Relaxed structures: R-3m PtCoO2(0001) on R-3c Ga2O3(0001)

3 cells of PtCoO2(0001) on 1 of Ga2O3(0001), with [10-10] along [1-210]; the film is strained by +2.2% and +2.2% in the plane and −0.7% along its normal. The learned potential PET-MAD placed the film on the substrate, for up to three pairs of terminations. DFT then relaxed up to 6 Å on each side of the interface, with the rest of the substrate held and the rest of the film rigid, and the same atoms of each slab alone.

The interface (6 Co, 16 Ga, 36 O and 6 Pt atoms), relaxed in r2SCAN+rVV10:
64
Lattice="4.9855 0 0 -2.4927 4.3175 0 0 0 40.96" pbc="T T F"
Ga 0 2.878 6.633
O 1.554 0.06 6.768
O 4.155 1.317 6.769
O 1.766 2.94 6.767
Ga 2.492 1.438 7.657
Ga 4.985 0 8.01
O 3.268 0.106 9.007
O 0.952 1.434 9.008
O 3.258 2.776 9.007
Ga -0.001 2.879 9.864
Ga 2.493 1.44 10.426
O -0.756 1.568 11.257
O 1.513 2.878 11.257
O -0.756 4.188 11.257
Ga 0 0 12.082
Ga 0 2.878 12.67
O 3.473 0 13.494
O 0.756 1.31 13.494
O -1.736 3.008 13.494
Ga 2.493 1.439 14.319
Ga 0 0 14.907
O 1.736 0.129 15.731
O 4.005 1.439 15.731
O 1.736 2.749 15.731
Ga 0 2.878 16.555
Ga 2.493 1.439 17.144
O 0.754 1.567 17.965
O -1.512 2.88 17.965
O 0.758 4.187 17.965
Ga -2.492 4.317 18.763
Ga 0.001 2.878 19.383
O 1.539 0.014 20.21
O 4.204 1.326 20.211
O 1.736 2.977 20.21
Ga 2.493 1.438 21.181
Ga 0 0 21.51
O 3.337 0.127 22.439
O 0.936 1.361 22.444
O 3.203 2.827 22.445
Ga 0 2.877 23.012
Pt 3.394 0.137 24.659
Pt 0.923 1.309 24.659
Pt 3.165 2.875 24.659
O 3.329 0.003 26.635
O 0.836 1.425 26.633
O 3.31 2.879 26.632
Co 4.153 1.435 27.582
Co 1.661 2.875 27.583
Co -0.832 4.314 27.583
O 2.493 1.435 28.52
O -0.002 2.874 28.517
O 2.491 4.315 28.521
Pt 2.49 1.434 30.52
Pt -0.002 2.873 30.52
Pt 2.491 4.312 30.52
O 2.489 1.433 32.491
O -0.003 2.872 32.491
O 2.489 4.311 32.491
Co 0.83 1.433 33.463
Co 3.322 2.872 33.463
Co 0.83 4.311 33.463
O 4.154 1.433 34.309
O 1.662 2.872 34.309
O -0.831 4.311 34.309

The strained slab of R-3m PtCoO2(0001) alone (6 Co, 12 O and 6 Pt atoms), relaxed in r2SCAN+rVV10:
24
Lattice="4.9855 0 0 -2.4927 4.3175 0 0 0 23.04" pbc="T T F"
Pt 0.827 1.431 6.71
Pt 3.32 2.87 6.71
Pt 0.827 4.309 6.71
O 0.828 1.433 8.713
O 3.321 2.872 8.713
O 0.829 4.311 8.713
Co 4.152 1.433 9.65
Co 1.659 2.872 9.65
Co -0.834 4.311 9.65
O 2.49 1.432 10.595
O -0.003 2.872 10.595
O 2.49 4.311 10.595
Pt 2.49 1.434 12.591
Pt -0.002 2.873 12.591
Pt 2.49 4.312 12.591
O 2.489 1.433 14.563
O -0.004 2.872 14.563
O 2.489 4.311 14.563
Co 0.829 1.433 15.535
Co 3.322 2.872 15.535
Co 0.829 4.311 15.535
O 4.154 1.432 16.38
O 1.661 2.872 16.38
O -0.831 4.311 16.38
